Relaxed surfaces of Lu3S4 (Cmmm)

Miller indices refer to the conventional cell with roughly a = 10.6 Å, b = 7.6 Å, c = 3.8 Å. A slab's termination, or an adsorbate's site, needn't be the most stable one. Unless it was free, the lattice is the bulk crystal's, which may come from another functional.

A (100) slab (18 Lu and 24 S atoms), relaxed in r2SCAN:
42
Lattice="3.8152 0 0 0 15.2717 0 0 0 31.1626" pbc="T T F"
S 1.908 1.845 7.647
S 1.908 13.503 7.596
Lu 0 0.038 7.661
S 0 7.627 9.957
Lu 1.908 1.966 10.232
S 0 11.34 10.177
Lu 1.908 13.308 10.174
S 0 0.003 10.287
S 0 3.933 10.253
Lu 1.908 9.456 10.42
Lu 1.908 5.816 10.484
S 1.908 13.267 12.842
S 1.908 2.002 12.911
S 1.908 9.531 12.929
Lu 0 11.432 12.918
Lu 0 3.834 12.989
S 1.908 5.732 12.998
Lu 1.908 13.354 15.493
S 0 15.267 15.506
Lu 1.908 1.909 15.581
S 0 7.64 15.586
Lu 1.908 9.545 15.581
S 0 11.449 15.577
S 0 3.822 15.656
Lu 1.908 5.736 15.67
Lu 0 7.658 18.245
S 1.908 9.559 18.234
S 1.908 13.357 18.165
Lu 0 15.256 18.173
S 1.908 1.815 18.252
S 1.908 5.822 18.32
Lu 1.908 9.634 20.743
Lu 1.908 13.274 20.679
Lu 1.908 1.852 20.931
S 0 3.815 20.876
S 0 15.157 20.91
Lu 1.908 5.782 20.989
S 0 7.75 20.986
S 0 11.462 21.206
S 1.908 1.973 23.515
Lu 0 3.78 23.502
S 1.908 5.587 23.567
